Relaxed structures from a DFT study of these cases:
- an O vacancy with added H and F near the interface of amorphous Al2O3 on amorphous InGaZnO4
- an O vacancy near the interface of amorphous Al2O3 on amorphous InGaZnO4

They can include metastable forms and reference structures, such as a clean host or a free molecule. Learned potentials proposed many of the starting structures, and made any amorphous part.

A periodic cell (Al52FGa20HIn20O157Zn20, charge +2), relaxed in r2SCAN:
271
Lattice="11 0 0 0 11 0 0 0 25.6374" pbc="T T T"
O 7.591 9.491 0.224
Ga 8.308 3.758 0.323
O 0.283 9.921 0.254
In 2.585 3.952 0.508
Zn 6.977 0.263 0.705
Zn 3.559 0.532 0.675
O 5.705 7.189 0.66
Ga 5.703 5.304 1.09
O 8.982 5.335 1.098
In 3.579 7.51 1.098
In 9.419 9.09 1.067
O 5.867 3.231 1.187
In 10.96 6.147 1.18
O 1.396 7.724 1.155
O 3.849 5.382 1.344
O 3.095 2.196 1.636
O 9.088 2.665 1.619
Zn 10.991 2.898 1.646
O 3.343 9.811 1.6
O 0.416 0.975 1.753
Zn 1.466 9.647 1.858
O 0.936 4.473 2.191
O 5.825 0.28 2.364
O 8.776 10.618 2.46
Ga 5.783 2.114 2.578
O 9.634 7.552 2.553
O 6.394 5.565 2.88
Zn 8.446 5.826 2.946
Ga 10.351 0.317 3.08
O 4.286 7.699 3.11
Ga 2.834 2.021 3.427
Zn 8.822 2.89 3.508
O 0.377 9.737 3.502
In 4.273 9.881 3.489
O 1.02 6.716 3.737
O 7.138 2.088 3.843
O 4.579 2.689 3.89
Zn 4.961 4.701 3.96
Ga 1.328 4.873 3.98
Ga 10.713 7.996 3.997
In 7.355 10.916 4.133
O 2.914 0.364 4.162
O 9.325 4.558 4.266
Zn 2.841 7.133 4.271
In 6.02 7.324 4.305
O 1.639 3.003 4.372
O 10.087 1.476 4.489
O 6.002 9.391 4.505
O 3.188 5.203 4.585
O 7.922 6.926 5.008
Zn 1.594 10.213 5.011
O 2.934 8.84 5.145
Ga 5.701 2.414 5.492
O 6.128 4.232 5.533
O 8.747 10.045 5.471
Zn 0.098 2.943 5.634
O 10.659 8.141 5.812
O 0.819 4.872 5.904
In 8.211 5.012 5.937
O 6.585 0.898 5.97
O 5.08 6.817 6.16
In 2.777 4.015 6.364
In 9.744 0.535 6.455
O 4.124 2.298 6.589
In 8.644 8.246 6.611
Zn 0.239 6.491 6.716
O 0.805 10.752 6.709
In 3.857 8.265 6.93
O 9.713 2.61 7.041
Zn 2.724 0.888 7.088
O 1.478 2.498 7.173
Zn 5.587 5.353 7.389
O 9.352 6.299 7.383
O 4.132 10.358 7.367
O 1.727 7.607 7.591
In 6.282 10.803 7.677
O 7.379 4.423 7.778
Ga 0.778 9.219 7.774
O 7.029 8.818 7.864
O 8.378 0.421 8.115
O 3.943 4.47 8.062
In 8.035 2.553 8.448
O 10.082 9.028 8.538
Ga 4.341 2.671 8.551
O 6.027 1.86 8.664
In 0.202 3.05 8.736
Zn 8.444 5.546 8.996
O 4.16 8.243 9.042
O 3.271 1.136 9.117
O 5.913 6.025 9.337
O 1.868 9.73 9.268
Ga 3.796 10.13 9.28
Zn 2.232 7.53 9.543
O 9.403 3.872 9.598
O 10.849 1.208 9.661
In 6.265 8.066 9.657
O 5.62 10.351 9.915
In 9.293 10.919 9.911
Zn 1.56 0.507 9.99
O 1.604 3.842 10.055
Ga 10.009 7.923 10.066
O 8.354 7.064 10.248
O 4.466 3.341 10.422
Ga 4.665 5.205 10.396
O 0.463 6.899 10.379
Zn 6.069 1.356 10.557
O 8.051 1.553 10.586
O 3.113 6.326 10.794
Ga 2.805 2.936 11.21
O 9.719 9.384 11.203
O 3.378 9.315 11.548
In 9.13 3.014 11.553
In 1.167 5.271 11.574
O 2.149 1.287 11.655
O 5.885 8.333 11.943
Ga 4.205 7.36 11.994
Zn 5.095 10.23 12.032
O 5.235 5.772 12.133
Zn 8.132 6.465 12.113
O 5.293 1.123 12.264
O 10.915 3.447 12.359
O 8.166 4.634 12.459
O 2.702 4.088 12.644
O 10.289 0.345 12.975
Ga 1.011 1.114 13.037
Ga 2.257 9.165 13.005
Ga 9.927 9.408 13.068
O 8.434 8.031 13.282
O 0.525 8.429 13.389
Zn 4.364 4.596 13.454
O 0.398 5.657 13.529
O 3.286 7.685 13.548
Ga 6.093 1.779 13.75
O 7.948 2.096 13.714
Ga 6.673 8.389 13.708
O 1.879 10.705 13.918
O 5.945 3.616 14.045
O 6.212 10.133 14.035
Al 0.076 3.978 14.105
Al 7.75 4.02 14.071
O 0.742 2.269 14.41
Al 0.631 7.038 14.556
In 9.577 1.273 14.81
O 9.428 3.74 14.918
O 7.489 5.597 15.003
O 9.46 9.948 14.982
H 8.495 9.876 15.054
O 5.793 7.632 15.247
O 5.196 1.279 15.345
O 4.166 5.734 15.258
Al 3.728 7.578 15.339
O 3.638 9.508 15.308
Al 5.157 10.492 15.392
O 2.025 6.847 15.598
O 10.301 7.206 15.691
Al 2.141 10.429 15.675
O 3.123 3.404 15.757
Al 5.85 5.729 15.824
O 0.78 4.288 15.868
Al 2.506 5.093 16.002
Al 8.7 6.478 16.025
Al 1.463 2.543 16.095
F 7.996 0.429 16.297
O 2.292 1.011 16.332
O 0.699 9.585 16.341
Al 4.636 2.722 16.362
O 8.274 8.204 16.436
Al 10.014 8.858 16.432
O 10.562 1.915 16.609
O 5.76 4.104 16.722
Al 9.732 3.557 16.758
O 5.642 9.744 16.904
Al 6.613 8.231 16.991
O 8.921 5.151 17.197
O 8.039 2.826 17.298
O 3.952 7.659 17.298
O 6.641 6.378 17.393
Al 7.245 4.375 17.652
O 2.51 5.24 17.785
O 2.859 10.205 17.76
Al 7.88 1.184 17.862
O 4.347 1.966 17.926
Al 4.277 9.269 17.934
O 1.585 2.631 18.044
Al 1.154 9.616 18.09
Al 2.697 1.101 18.175
Al 2.763 6.864 18.37
O 10.2 9.106 18.375
O 10.34 3.541 18.516
Al 10.912 1.803 18.632
O 1.411 7.967 18.586
O 6.506 0.523 18.688
Al 1.204 4.327 18.673
O 0.911 0.223 18.802
O 9.342 0.811 18.762
O 6.79 8.488 18.768
O 0.15 5.759 18.87
Al 9.484 5.068 19.246
Al 7.237 6.78 19.204
O 8.989 6.865 19.335
Al 10.747 7.431 19.284
O 7.499 4.777 19.357
Al 5.151 1.53 19.493
Al 9.502 10.285 19.628
O 4.594 9.33 19.694
O 3.377 0.924 19.904
Al 6.413 9.962 19.852
O 3.489 6.727 19.968
O 0.482 1.927 20.424
O 1.91 4.256 20.357
O 5.974 6.392 20.394
O 6.031 2.813 20.462
O 8.041 10.165 20.528
Al 1.008 0.208 20.709
Al 6.168 4.627 20.837
Al 4.878 7.761 20.81
O 2.11 9.774 20.832
O 5.593 0.361 20.904
O 9.803 4.729 20.96
O 0.148 7.49 21
O 10.505 10.316 21.03
Al 3.793 10.498 20.975
Al 2.978 5.479 21.103
Al 1.313 3.004 21.491
O 6.241 8.787 21.494
O 4.401 4.564 21.656
Al 6.628 1.667 21.846
Al 1.699 8.191 21.795
Al 0.083 5.798 21.851
O 3.628 8.251 22.036
O 1.846 6.292 22.182
Al 7.628 9.625 22.172
O 8.295 2.347 22.259
O 7.216 4.861 22.326
Al 8.9 4.205 22.414
O 1.011 0.484 22.511
O 2.705 2.461 22.509
O 0.455 3.985 22.649
O 3.884 10.945 22.776
Al 4.157 3.366 22.942
Al 10.635 10.243 22.861
O 7.012 0.11 23.026
O 9.103 9.084 22.997
O 5.63 2.403 23.141
O 9.803 5.955 23.105
Al 2.475 0.858 23.315
O 0.801 8.877 23.282
O 5.046 6.448 23.583
Al 6.599 5.77 23.73
Al 4.159 7.912 23.668
Al 9.293 7.471 23.788
Al 5.369 10.838 23.766
Al 8.729 1.73 23.886
O 10.025 0.536 24.178
O 9.333 3.552 24.216
O 7.593 7.183 24.207
Al 0.119 3.941 24.35
O 5.37 9.132 24.269
O 4.075 3.481 24.703
O 2.837 8.041 24.787
O 2.15 0.527 24.968
Al 5.731 2.65 25.04
Al 1.058 8.405 25.03
O 6.706 4.617 25.112
O 5.216 0.819 25.25
O 7.523 1.961 25.191
O 1.012 5.158 25.228
O 10.287 7.672 25.243
Al 6.569 8.234 25.222
O 0.599 2.579 25.356
Al 0.451 0.748 25.516

A periodic cell (Al52FGa20HIn20O157Zn20), relaxed in r2SCAN:
271
Lattice="11 0 0 0 11 0 0 0 25.6374" pbc="T T T"
O 7.589 9.492 0.184
O 0.281 9.915 0.208
Ga 8.29 3.773 0.319
In 2.564 3.951 0.51
O 5.679 7.179 0.599
Zn 7.032 0.273 0.75
Zn 3.564 0.541 0.698
In 9.417 9.091 1.044
Ga 5.684 5.3 1.068
O 8.957 5.355 1.071
In 3.565 7.523 1.091
O 1.386 7.727 1.121
O 5.85 3.238 1.154
In 10.949 6.147 1.187
O 3.832 5.393 1.301
O 3.087 2.201 1.648
O 9.086 2.678 1.59
O 3.324 9.82 1.605
O 0.393 0.962 1.727
Zn 10.991 2.89 1.659
Zn 1.446 9.65 1.844
O 0.945 4.476 2.155
O 5.803 0.304 2.339
O 8.744 10.653 2.381
O 9.632 7.56 2.518
Ga 5.757 2.137 2.561
O 6.382 5.565 2.834
Zn 8.429 5.839 2.947
Ga 10.323 0.312 3.068
O 4.278 7.703 3.087
Ga 2.823 2.04 3.451
Zn 8.841 2.902 3.501
O 0.356 9.74 3.477
In 4.231 9.888 3.518
O 1.016 6.716 3.676
O 7.134 2.133 3.792
O 4.571 2.717 3.883
Zn 4.964 4.731 3.959
Ga 1.301 4.876 3.976
Ga 10.706 7.986 3.978
In 7.341 10.948 4.107
O 2.888 0.39 4.216
O 9.386 4.578 4.219
O 1.562 3.01 4.311
Zn 2.84 7.122 4.262
In 6.022 7.339 4.29
O 10.061 1.484 4.453
O 5.998 9.407 4.463
O 3.177 5.196 4.566
O 7.936 6.902 4.95
Zn 1.542 10.196 5.039
O 2.906 8.839 5.115
O 8.75 10.066 5.409
Ga 5.734 2.478 5.473
O 6.176 4.287 5.501
Zn 0.128 2.958 5.652
O 10.655 8.152 5.782
O 6.599 0.944 5.919
O 0.844 4.934 5.913
In 8.308 4.999 5.939
O 5.034 6.83 6.112
In 9.734 0.554 6.444
In 2.799 4.143 6.439
In 8.631 8.254 6.54
O 4.165 2.422 6.58
O 0.786 10.776 6.735
Zn 0.268 6.554 6.768
In 3.833 8.289 6.921
Zn 2.763 0.969 6.985
O 9.738 2.649 7.019
O 1.524 2.56 7.149
Zn 5.677 5.398 7.319
O 4.157 10.421 7.259
O 9.369 6.342 7.379
In 6.344 10.861 7.633
O 1.715 7.687 7.651
O 7.428 4.423 7.767
O 7.011 8.862 7.761
Ga 0.772 9.302 7.885
O 8.429 0.434 8.134
O 4.033 4.549 8.134
In 8.092 2.566 8.492
Ga 4.41 2.702 8.541
O 6.067 1.858 8.646
In 0.252 3.099 8.738
O 10.108 9.081 8.709
O 3.282 1.209 9.045
Zn 8.491 5.561 8.997
O 4.172 8.343 9.028
Ga 3.819 10.257 9.134
O 5.982 6.118 9.232
O 1.927 9.828 9.312
O 9.458 3.884 9.612
Zn 2.255 7.676 9.639
In 6.308 8.157 9.595
O 10.86 1.281 9.743
O 5.554 10.422 9.942
Zn 1.599 0.604 10.017
O 1.693 3.915 10.018
In 9.328 10.912 9.998
Ga 4.668 5.265 10.178
Ga 9.988 7.913 10.199
O 8.326 7.051 10.294
O 4.576 3.381 10.415
O 0.526 6.992 10.497
Zn 6.11 1.371 10.579
O 8.058 1.56 10.594
O 3.213 6.357 10.743
Ga 2.887 3.026 11.169
O 9.745 9.368 11.398
In 9.336 2.891 11.556
In 1.244 5.346 11.616
O 2.287 1.366 11.659
O 3.261 9.211 11.736
Zn 7.536 6.174 11.939
Zn 4.882 10.283 11.929
O 5.463 5.896 11.976
Ga 4.215 7.422 11.989
O 5.798 8.524 12.159
O 5.305 1.087 12.315
O 0.057 3.644 12.305
O 8.178 4.44 12.434
O 2.819 4.18 12.596
O 10.186 1.032 12.696
Ga 1.02 1.252 12.942
Ga 9.781 8.866 13.157
Zn 4.436 4.789 13.331
O 8.322 7.69 13.341
Ga 2.288 9.066 13.298
O 3.216 7.307 13.52
O 0.511 8.316 13.576
Ga 5.994 1.91 13.742
O 0.565 5.635 13.686
Ga 6.669 8.393 13.804
O 1.579 10.741 13.868
O 7.813 2.082 14.02
O 5.902 3.732 14.005
Al 0.124 3.992 14.076
Al 7.78 3.967 14.077
O 0.877 2.377 14.393
O 6.832 10.128 14.378
In 9.641 1.307 14.69
Al 0.654 6.976 14.738
H 8.371 10.018 14.69
O 9.391 9.972 14.782
O 9.496 3.742 14.872
O 7.48 5.502 15.058
O 3.172 9.217 15.099
O 4.136 5.646 15.321
Al 3.662 7.47 15.315
O 5.728 7.561 15.267
O 5.353 1.373 15.458
Al 1.992 10.428 15.587
O 3.093 3.347 15.831
Al 5.827 5.636 15.811
O 2.006 6.754 15.802
O 10.245 7.218 15.762
Al 6.169 10.874 15.782
Al 8.646 6.468 16.044
Al 1.453 2.488 16.113
O 0.713 4.228 16.073
Al 2.507 5.018 16.082
O 2.273 0.955 16.331
O 0.534 9.66 16.349
Al 4.611 2.718 16.444
O 8.181 8.214 16.405
Al 9.885 8.907 16.368
F 7.807 0.277 16.484
O 10.549 1.85 16.562
Al 9.861 3.581 16.702
O 5.749 4.059 16.78
O 5.542 9.697 16.86
Al 6.498 8.141 16.958
O 8.95 5.121 17.196
O 8.065 2.794 17.273
O 3.983 7.621 17.322
O 6.664 6.319 17.38
Al 7.282 4.343 17.622
O 2.787 10.149 17.753
O 2.558 5.166 17.864
Al 4.209 9.25 17.91
Al 7.881 1.247 18
O 4.3 1.914 17.969
O 1.567 2.554 18.076
Al 1.074 9.585 18.057
Al 2.661 1.021 18.174
Al 2.735 6.839 18.339
O 10.139 9.08 18.393
O 10.337 3.492 18.517
O 1.367 7.936 18.541
O 6.462 0.51 18.672
Al 10.912 1.771 18.658
Al 1.189 4.279 18.66
O 6.745 8.448 18.732
O 0.867 0.176 18.824
O 9.338 0.802 18.815
O 0.14 5.719 18.86
Al 9.475 5.025 19.225
Al 7.22 6.746 19.176
O 7.496 4.723 19.341
O 8.966 6.823 19.321
Al 10.719 7.396 19.25
Al 5.092 1.481 19.529
Al 9.492 10.249 19.645
O 4.566 9.303 19.672
Al 6.378 9.906 19.841
O 3.329 0.851 19.928
O 3.447 6.724 19.964
O 5.944 6.346 20.347
O 0.462 1.893 20.448
O 1.876 4.225 20.359
O 6.016 2.765 20.453
O 8.008 10.138 20.506
Al 0.996 0.175 20.718
Al 6.154 4.588 20.806
Al 4.855 7.718 20.783
O 2.065 9.722 20.824
O 5.571 0.313 20.899
O 9.79 4.693 20.944
O 0.125 7.456 20.971
Al 3.756 10.412 20.996
Al 2.954 5.451 21.077
O 10.476 10.308 21.053
Al 1.294 2.98 21.497
O 6.235 8.736 21.456
O 4.378 4.526 21.618
Al 6.611 1.629 21.85
Al 0.068 5.771 21.829
Al 1.668 8.16 21.776
O 3.625 8.278 22.01
O 1.836 6.278 22.164
Al 7.601 9.598 22.159
O 8.275 2.326 22.25
O 7.196 4.844 22.294
Al 8.88 4.194 22.401
O 1.016 0.445 22.52
O 2.691 2.442 22.503
O 0.448 3.981 22.645
O 3.87 10.923 22.78
Al 4.141 3.352 22.931
Al 10.618 10.227 22.873
O 6.982 0.082 23.004
O 9.079 9.07 22.984
O 5.611 2.386 23.125
O 9.777 5.945 23.071
Al 2.472 0.846 23.323
O 0.775 8.842 23.261
O 5.025 6.435 23.489
Al 4.151 7.904 23.642
Al 6.575 5.762 23.697
Al 9.278 7.456 23.773
Al 5.354 10.828 23.777
Al 8.73 1.741 23.885
O 10.013 0.534 24.162
O 9.32 3.552 24.191
O 7.571 7.174 24.171
O 5.368 9.114 24.238
Al 0.105 3.942 24.346
O 4.057 3.476 24.685
O 2.831 8.037 24.758
O 2.154 0.538 24.977
Al 5.716 2.637 25.028
Al 1.047 8.387 25.013
O 6.69 4.611 25.072
O 5.202 0.818 25.24
O 7.513 1.954 25.173
O 0.993 5.169 25.205
O 10.273 7.661 25.218
Al 6.569 8.233 25.202
O 0.585 2.577 25.339
Al 0.449 0.747 25.511

A periodic cell (Al52FGa20HIn20O157Zn20), relaxed in r2SCAN:
271
Lattice="11 0 0 0 11 0 0 0 25.6374" pbc="T T T"
O 7.545 9.454 0.24
O 0.251 9.895 0.195
Ga 8.252 3.703 0.315
O 5.522 7.118 0.35
In 2.516 3.931 0.487
Zn 6.953 0.24 0.749
Zn 3.539 0.531 0.696
Ga 5.64 5.29 1.008
O 8.86 5.327 1.002
O 5.897 3.261 1.147
In 3.494 7.49 1.108
O 1.337 7.705 1.107
In 9.398 9.079 1.06
In 10.881 6.118 1.157
O 3.791 5.359 1.301
O 3.091 2.208 1.633
O 9.09 2.655 1.599
O 3.299 9.8 1.585
O 0.385 0.938 1.722
Zn 10.99 2.871 1.679
Zn 1.421 9.647 1.832
O 0.901 4.491 2.146
O 5.766 0.314 2.349
O 8.726 10.635 2.393
O 9.62 7.513 2.507
Ga 5.749 2.148 2.554
O 6.35 5.629 2.761
Zn 8.379 5.818 2.899
Ga 10.308 0.299 3.065
O 4.282 7.709 3.065
Ga 2.819 2.051 3.439
Zn 8.839 2.9 3.508
O 0.34 9.724 3.469
In 4.216 9.901 3.497
O 1.049 6.742 3.683
O 7.127 2.135 3.783
O 4.564 2.736 3.866
Zn 4.965 4.753 3.915
Ga 1.311 4.902 3.958
Ga 10.698 7.965 3.968
In 7.327 10.959 4.122
O 2.861 0.393 4.177
O 9.351 4.606 4.18
O 1.551 3.031 4.275
Zn 2.865 7.141 4.303
In 6.012 7.363 4.301
O 10.065 1.488 4.437
O 5.974 9.429 4.469
O 3.185 5.209 4.551
O 7.917 6.938 4.963
Zn 1.536 10.194 5.031
O 2.934 8.87 5.124
O 8.741 10.079 5.416
Ga 5.731 2.504 5.464
O 6.174 4.316 5.455
Zn 0.142 2.972 5.635
O 10.648 8.162 5.767
O 6.586 0.965 5.923
O 0.848 4.954 5.901
In 8.302 5.034 5.916
O 5.016 6.871 6.119
In 9.75 0.566 6.424
In 2.807 4.168 6.428
O 4.162 2.438 6.57
In 8.63 8.277 6.559
O 0.8 10.791 6.736
Zn 0.278 6.581 6.758
In 3.86 8.355 6.948
Zn 2.763 0.99 7.025
O 9.747 2.663 6.985
O 1.529 2.571 7.124
Zn 5.675 5.45 7.322
O 4.148 10.473 7.317
O 9.376 6.361 7.367
O 1.736 7.73 7.64
O 7.411 4.458 7.736
In 6.341 10.89 7.654
O 7.026 8.895 7.816
Ga 0.795 9.338 7.907
O 8.438 0.464 8.105
O 4.045 4.584 8.099
In 8.091 2.593 8.434
Ga 4.423 2.748 8.52
O 6.078 1.895 8.623
In 0.272 3.12 8.717
O 10.121 9.101 8.706
Zn 8.474 5.595 8.975
O 3.281 1.272 9.102
O 4.192 8.401 9.064
O 6.005 6.164 9.24
Ga 3.84 10.313 9.217
O 1.937 9.863 9.351
O 9.45 3.9 9.54
Zn 2.289 7.7 9.609
In 6.321 8.204 9.665
O 10.842 1.324 9.767
O 1.766 3.921 9.943
O 5.582 10.492 9.976
In 9.323 10.912 9.951
Zn 1.573 0.62 10.074
Ga 4.734 5.294 10.23
Ga 10.016 7.933 10.209
O 8.366 7.058 10.301
O 4.628 3.409 10.385
O 0.566 7.017 10.456
Zn 6.099 1.444 10.572
O 8.059 1.541 10.588
O 3.26 6.413 10.738
Ga 2.928 2.998 11.113
O 9.774 9.407 11.386
In 9.372 2.879 11.452
In 1.353 5.385 11.538
O 2.274 1.383 11.701
O 3.372 9.329 11.835
Zn 7.571 6.171 11.943
O 5.492 5.909 11.981
Ga 4.248 7.493 11.982
O 5.904 8.482 12.004
O 0.074 3.728 12.104
Zn 5.059 10.335 12.102
O 5.342 1.216 12.331
O 8.203 4.39 12.401
O 2.88 4.188 12.507
O 10.222 1.183 12.759
Ga 1.076 1.296 13.056
Ga 9.792 8.927 13.158
Zn 4.432 4.83 13.326
O 8.336 7.702 13.297
Ga 2.317 9.13 13.342
O 3.275 7.344 13.521
O 0.559 8.304 13.518
O 0.713 5.588 13.662
Ga 5.973 1.998 13.804
Al 0.086 3.993 13.826
Ga 6.703 8.415 13.756
O 5.94 3.813 13.982
O 1.542 10.77 13.984
Al 7.84 4.022 14.071
O 6.349 10.174 14.111
O 7.77 2.159 14.411
O 1.022 2.592 14.368
In 9.57 1.07 14.713
Al 0.706 6.958 14.67
O 9.475 9.95 14.7
O 9.596 3.918 14.816
O 7.48 5.535 15.015
O 3.159 9.224 15.137
O 5.758 7.558 15.246
O 4.14 5.657 15.318
Al 3.674 7.483 15.324
O 5.285 1.406 15.491
O 10.246 7.165 15.642
Al 1.968 10.389 15.725
Al 5.994 10.82 15.653
Al 5.833 5.631 15.766
O 2.017 6.759 15.789
O 3.084 3.379 15.911
Al 8.665 6.436 16.012
Al 1.456 2.514 16.126
Al 2.55 5.066 16.15
Al 9.872 8.893 16.106
H 7.551 2.437 16.195
F 7.668 0.152 16.406
O 2.235 0.969 16.372
O 10.516 1.889 16.432
O 0.78 4.263 16.44
O 8.205 8.178 16.395
O 0.493 9.59 16.438
Al 4.558 2.703 16.538
Al 10.05 3.686 16.623
O 5.727 4.051 16.752
O 5.519 9.675 16.828
Al 6.501 8.132 16.944
O 8.889 5.02 17.116
O 7.772 2.596 17.152
O 6.669 6.281 17.385
O 4.03 7.615 17.353
Al 7.239 4.351 17.61
O 2.718 10.098 17.72
O 2.693 5.203 17.937
Al 4.199 9.268 17.917
Al 7.779 1.022 17.985
O 4.233 1.882 18.05
O 1.496 2.517 18.148
Al 2.577 0.974 18.234
Al 1.013 9.477 18.166
O 10.088 3.351 18.472
Al 2.885 6.847 18.485
Al 1.264 4.293 18.559
O 1.421 7.816 18.61
O 10.211 8.971 18.601
O 6.364 0.411 18.71
O 9.287 0.678 18.731
Al 10.839 1.745 18.697
O 6.761 8.441 18.714
O 0.827 0.153 18.837
O 0.087 5.592 18.847
Al 7.213 6.767 19.157
O 7.5 4.528 19.325
Al 9.435 4.887 19.263
O 8.942 6.691 19.308
Al 10.709 7.288 19.264
Al 5.013 1.373 19.601
O 4.539 9.357 19.641
Al 9.462 10.168 19.683
Al 6.305 9.826 19.883
O 3.257 0.753 19.996
O 3.548 6.678 20.124
O 1.864 4.199 20.338
O 6.026 6.247 20.346
O 0.373 1.865 20.482
O 5.96 2.692 20.464
O 7.96 10.105 20.512
Al 0.942 0.149 20.733
Al 6.182 4.487 20.762
O 1.921 9.632 20.763
O 5.581 0.265 20.98
O 9.775 4.611 20.982
O 0.069 7.352 20.997
Al 3.652 10.211 21.031
Al 2.936 5.376 21.123
O 10.393 10.343 21.111
Al 4.964 7.436 21.196
Al 1.258 2.964 21.47
O 6.252 8.678 21.482
O 4.375 4.46 21.652
Al 6.605 1.579 21.825
Al 1.592 8.11 21.766
Al 0.047 5.707 21.864
O 3.585 8.444 22.003
O 8.239 2.303 22.234
O 1.838 6.262 22.188
Al 7.6 9.589 22.172
O 7.159 4.792 22.282
Al 8.834 4.148 22.422
O 0.999 0.379 22.534
O 2.641 2.398 22.481
O 0.479 3.976 22.658
O 3.829 10.908 22.797
Al 4.112 3.248 22.906
Al 10.587 10.2 22.899
O 5.065 6.678 23.003
O 9.056 9.036 23.01
O 7.048 0.085 23.054
O 5.561 2.252 23.131
O 9.738 5.894 23.095
Al 2.438 0.819 23.325
O 0.73 8.793 23.262
Al 6.49 5.791 23.598
Al 4.109 8.06 23.641
Al 5.348 10.931 23.74
Al 9.237 7.415 23.775
Al 8.668 1.672 23.858
O 7.507 7.165 24.133
O 9.984 0.514 24.173
O 9.296 3.5 24.174
O 5.363 9.196 24.228
Al 0.069 3.917 24.342
O 4.021 3.459 24.654
O 2.802 8.006 24.752
O 2.127 0.53 24.984
Al 5.693 2.664 25.02
O 6.528 4.617 24.957
Al 1.004 8.356 25.009
O 7.486 1.974 25.17
O 0.947 5.159 25.192
O 10.22 7.637 25.225
Al 6.536 8.253 25.166
O 5.195 0.832 25.27
O 0.574 2.569 25.346
Al 0.421 0.735 25.51
